Relaxed surfaces of BaLi2W2O8 (P21/c)

Miller indices refer to the conventional cell with roughly a = 9.4 Å, b = 10.2 Å, c = 9.5 Å, beta = 90.2°. A slab's termination, or an adsorbate's site, needn't be the most stable one. Unless it was free, the lattice is the bulk crystal's, which may come from another functional.

A (102) slab (12 Ba, 24 Li, 96 O and 24 W atoms), relaxed in r2SCAN:
156
Lattice="10.1182 0 0 0 20.6244 0 0 0 27.5923" pbc="T T F"
Li 9.551 7.884 7.966
O 9.387 9.721 8.027
Li 5.626 18.196 7.966
O 5.791 20.033 8.027
O 1.038 7.076 8.282
O 4.021 17.388 8.282
Li 8.152 2.544 8.428
Li 7.025 12.856 8.428
O 8.625 4.301 8.664
O 6.553 14.613 8.664
O 6.357 2.141 8.842
O 8.821 12.453 8.842
O 9.478 1.294 8.889
O 8.025 7.143 8.882
O 5.699 11.606 8.889
O 7.153 17.455 8.882
O 2.138 2.305 8.963
O 2.922 12.617 8.963
O 3.848 7.167 9.082
O 1.211 17.479 9.082
W 5.921 0.496 9.405
W 9.256 10.808 9.405
W 2.17 6.876 9.622
Ba 5.876 8.723 9.597
W 2.889 17.189 9.622
Ba 9.301 19.035 9.597
W 8.1 5.577 9.748
W 7.077 15.89 9.748
W 0.811 1.622 9.887
W 4.248 11.934 9.887
Ba 4.25 3.596 9.981
Ba 0.809 13.908 9.981
O 2.099 5.173 10.195
O 2.96 15.485 10.195
O 4.387 0.735 10.272
O 6.435 5.254 10.309
O 0.672 11.047 10.272
O 8.743 15.566 10.309
O 1.248 0.003 10.491
O 8.005 10.165 10.505
O 3.811 10.316 10.491
O 7.173 20.478 10.505
O 1.73 7.995 10.924
O 3.329 18.307 10.924
O 9.22 5.681 11.138
Li 2.018 9.869 11.091
O 5.958 15.993 11.138
Li 3.041 20.181 11.091
O 0.516 2.658 11.324
O 4.543 12.97 11.324
Li 0.715 4.587 11.358
Li 4.344 14.899 11.358
Li 5.8 5.807 12.054
O 5.808 7.713 12.067
Li 9.378 16.119 12.054
O 9.37 18.025 12.067
Li 7.027 0.44 12.354
O 4.186 4.827 12.365
Li 8.15 10.752 12.354
O 0.874 15.14 12.365
O 6.604 2.319 12.581
O 8.573 12.631 12.581
O 2.994 0.184 12.952
O 2.065 10.496 12.952
O 8.785 0.042 13.06
O 6.392 10.354 13.06
O 1.367 5.038 13.172
O 9.423 9.55 13.231
O 3.693 15.351 13.172
O 5.754 19.863 13.231
O 7.084 5.12 13.28
O 8.093 15.432 13.28
W 5.923 8.713 13.553
W 9.254 19.025 13.553
W 3.035 4.735 13.733
Ba 9.331 6.603 13.72
W 2.024 15.047 13.733
Ba 5.847 16.916 13.72
Ba 0.787 1.571 13.873
W 7.083 3.439 13.86
Ba 4.272 11.883 13.873
W 8.094 13.751 13.86
W 0.864 9.773 14.039
W 4.195 20.085 14.039
O 3.034 3.054 14.313
O 2.025 13.366 14.313
O 8.752 3.136 14.421
O 4.364 8.936 14.362
O 6.426 13.448 14.421
O 0.695 19.248 14.362
O 1.333 8.133 14.532
O 3.726 18.445 14.532
O 7.124 7.991 14.64
O 8.053 18.303 14.64
O 3.514 5.855 15.011
O 1.545 16.167 15.011
O 5.933 3.347 15.228
Li 3.091 7.735 15.238
O 9.245 13.659 15.228
Li 1.968 18.047 15.238
O 4.311 0.462 15.525
Li 4.319 2.367 15.538
O 0.748 10.774 15.525
Li 0.74 12.68 15.538
Li 9.403 3.587 16.234
Li 5.775 13.899 16.234
O 9.602 5.516 16.268
O 5.575 15.829 16.268
O 0.899 2.493 16.454
Li 7.077 8.617 16.501
O 4.16 12.805 16.454
Li 8.1 18.93 16.501
O 8.388 0.179 16.668
O 6.789 10.491 16.668
O 8.87 8.171 17.101
O 2.946 8.321 17.087
O 6.307 18.483 17.101
O 2.114 18.633 17.087
O 3.684 2.92 17.283
O 5.731 7.439 17.32
O 1.376 13.232 17.283
O 9.447 17.751 17.32
O 8.019 3.001 17.398
O 7.158 13.313 17.398
Ba 5.869 4.578 17.611
Ba 9.309 14.89 17.611
W 9.307 6.552 17.705
W 5.87 16.865 17.705
W 2.018 2.597 17.844
W 3.041 12.909 17.844
W 7.949 1.298 17.97
Ba 0.817 9.764 17.995
W 7.229 11.61 17.97
Ba 4.242 20.076 17.995
W 4.197 7.678 18.187
W 0.862 17.99 18.187
O 6.27 1.008 18.51
O 8.907 11.32 18.51
O 7.981 5.869 18.629
O 7.197 16.181 18.629
O 2.093 1.031 18.711
O 0.64 6.88 18.703
O 2.966 11.343 18.711
O 4.419 17.192 18.703
O 3.762 6.033 18.75
O 1.297 16.345 18.75
O 1.494 3.873 18.928
O 3.565 14.185 18.928
Li 1.966 5.63 19.164
Li 3.093 15.943 19.164
O 9.08 1.098 19.31
O 6.097 11.41 19.31
Li 0.567 0.29 19.626
O 4.328 8.765 19.565
Li 4.492 10.603 19.626
O 0.731 19.077 19.565

A (001) slab (8 Ba, 16 Li, 64 O and 16 W atoms), relaxed in r2SCAN:
104
Lattice="9.1579 0 0 0 10.1182 0 0 0 36.169" pbc="T T F"
O 5.056 1.985 7.688
O 2.527 1.337 8.863
W 4.144 2.011 9.148
Li 0.835 1.916 9.209
O 3.981 3.718 9.742
O 0.57 3.715 9.792
O 1.202 8.083 9.87
Ba 2.362 5.701 10.07
O 9.114 0.641 10.295
O 4.959 0.974 10.403
O 6.984 4.407 10.429
Li 5.242 4.342 11.04
W 0.751 9.341 11.024
W 8.589 4.194 11.09
Li 3.949 9.849 11.315
O 4.495 6.099 11.57
O 0.137 5.719 11.688
O 2.216 9.749 11.984
Ba 6.895 0.872 12.157
O 8.685 8.769 12.179
O 8.547 2.959 12.377
O 5.144 8.833 12.376
O 5.26 3.119 12.558
Li 8.543 7.009 12.946
W 5.106 7.125 12.907
O 2.473 3.588 13.242
O 6.703 6.594 13.419
W 4.041 3.047 13.845
Li 0.699 3.074 13.794
O 3.934 7.032 14.244
O 3.979 1.345 14.4
O 0.655 7.091 14.436
O 0.623 1.296 14.582
Ba 2.363 9.279 14.682
O 6.978 0.723 14.915
O 9.143 4.324 15.123
O 4.591 4.112 15.175
Li 5.245 0.713 15.732
Li 3.872 5.795 15.721
W 0.553 5.885 15.735
W 8.546 0.833 15.773
O 4.52 9.171 16.339
O 9.126 9.39 16.38
O 2.138 5.801 16.569
Ba 6.712 4.2 16.872
O 8.482 6.341 16.938
O 8.429 2.039 17.072
O 5.105 6.409 17.106
O 5.209 1.937 17.206
W 5.073 8.108 17.666
Li 8.436 8.128 17.698
O 2.407 1.5 17.924
O 6.658 8.619 18.245
Li 0.628 1.99 18.471
W 3.992 2.011 18.503
O 3.856 8.182 18.964
O 3.96 3.709 19.063
O 0.636 8.079 19.097
O 0.583 3.777 19.231
Ba 2.353 5.918 19.297
O 6.927 4.318 19.6
O 9.096 0.728 19.789
O 4.545 0.948 19.83
W 8.512 4.233 20.434
Li 5.193 4.324 20.448
W 0.518 9.285 20.396
Li 3.82 9.405 20.437
O 9.08 5.794 21.046
O 4.474 6.006 20.994
O 2.086 9.395 21.254
Ba 6.702 0.84 21.487
O 8.442 8.822 21.587
O 8.41 3.027 21.733
O 5.086 8.773 21.769
O 5.131 3.086 21.925
W 5.024 7.072 22.324
Li 8.366 7.044 22.375
O 2.362 3.524 22.75
O 6.592 6.53 22.927
Li 0.522 3.109 23.224
W 3.959 2.993 23.262
O 3.804 6.999 23.611
O 3.921 1.285 23.793
O 0.518 7.159 23.792
O 0.38 1.349 23.99
Ba 2.17 9.247 24.012
O 6.849 0.369 24.185
O 8.928 4.399 24.481
O 4.569 4.019 24.599
Li 5.115 0.269 24.854
W 8.314 0.777 25.145
Li 3.823 5.777 25.129
W 0.476 5.924 25.079
O 2.081 5.711 25.74
O 4.106 9.144 25.766
O 9.109 9.477 25.874
Ba 6.703 4.417 26.099
O 7.863 2.035 26.299
O 5.084 6.4 26.427
O 8.494 6.404 26.377
W 4.921 8.107 27.021
Li 8.229 8.202 26.96
O 6.537 8.781 27.306
O 4.009 8.134 28.481

A (010) slab (8 Ba, 16 Li, 64 O and 16 W atoms), relaxed in r2SCAN:
104
Lattice="9.1579 0 0 -0.093 9.2994 0 0 0 37.5074" pbc="T T F"
O 0.092 7.609 7.836
O 6.681 6.529 8.75
W 8.35 7.06 9.201
Li 5.003 7.112 9.266
O 4.861 2.036 9.73
Ba 6.637 3.967 9.694
O 9.023 5.538 9.852
O 4.292 5.542 10.022
O 2.489 0.34 10.08
O 5.075 8.559 10.446
O 8.325 8.318 10.504
W 4.122 0.699 10.633
Li 0.818 0.041 10.823
O 8.47 3.384 11.579
Li 0.523 4.993 11.568
W 4.009 5.144 11.732
O 5.282 3.931 12.044
O 2.37 4.563 12.039
O 4.096 1.07 12.388
O 0.58 0.916 12.508
O 4.405 6.575 12.724
Ba 6.629 8.121 12.75
W 8.585 2.212 12.912
O 9.057 6.339 12.912
Li 5.304 2.362 13.118
O 6.986 1.46 13.152
O 0.068 2.95 14.387
Li 3.762 7.045 14.431
O 2.013 7.816 14.423
W 0.443 6.952 14.485
Ba 2.454 1.186 14.593
O 4.533 2.874 14.771
O 8.349 8.123 14.953
O 4.997 8.43 15.02
O 6.661 4.801 15.215
O 3.854 5.542 15.609
Li 8.438 4.236 15.659
O 0.58 5.661 15.696
W 5.077 4.254 15.762
O 0.658 1.004 16.708
W 5.025 8.904 16.746
Li 8.37 8.898 16.745
O 3.882 0.875 16.91
O 6.705 0.186 17.245
O 8.453 3.486 17.451
O 5.102 3.758 17.48
O 4.514 7.521 17.756
W 0.547 2.311 17.907
Ba 2.321 5.902 17.861
O 2.11 3.184 17.977
O 9.059 7.587 18.023
Li 3.847 2.384 18.086
Li 5.218 6.915 19.422
O 0.006 1.713 19.484
O 6.954 6.115 19.531
Ba 6.744 3.398 19.646
W 8.518 6.989 19.6
O 4.55 1.779 19.751
O 3.963 5.541 20.028
O 0.612 5.813 20.057
O 2.36 9.113 20.262
O 5.183 8.424 20.597
Li 0.695 0.401 20.763
W 4.04 0.395 20.762
O 8.407 8.295 20.8
W 3.988 5.045 21.745
O 8.485 3.638 21.812
Li 0.627 5.063 21.848
O 5.211 3.757 21.899
O 2.404 4.499 22.292
O 4.068 0.87 22.487
O 0.716 1.176 22.554
O 4.532 6.425 22.737
Ba 6.611 8.113 22.915
W 8.622 2.348 23.023
O 7.051 1.483 23.085
Li 5.303 2.254 23.076
O 8.997 6.35 23.121
Li 3.76 6.937 24.389
O 2.079 7.839 24.355
O 0.008 2.961 24.595
W 0.48 7.087 24.596
Ba 2.436 1.178 24.757
O 4.66 2.724 24.784
O 8.485 8.383 24.999
O 4.969 8.23 25.119
O 6.695 4.736 25.469
O 3.783 5.368 25.463
W 5.056 4.155 25.776
Li 8.542 4.306 25.939
O 0.595 5.916 25.928
Li 8.247 9.258 26.684
W 4.943 8.601 26.875
O 0.74 0.982 27.003
O 3.99 0.741 27.061
O 6.576 8.959 27.427
O 4.773 3.758 27.485
O 0.042 3.762 27.655
Ba 2.428 5.332 27.813
O 4.204 7.264 27.778
Li 4.062 2.187 28.242
W 0.715 2.239 28.306
O 2.383 2.771 28.757
O 8.972 1.69 29.672
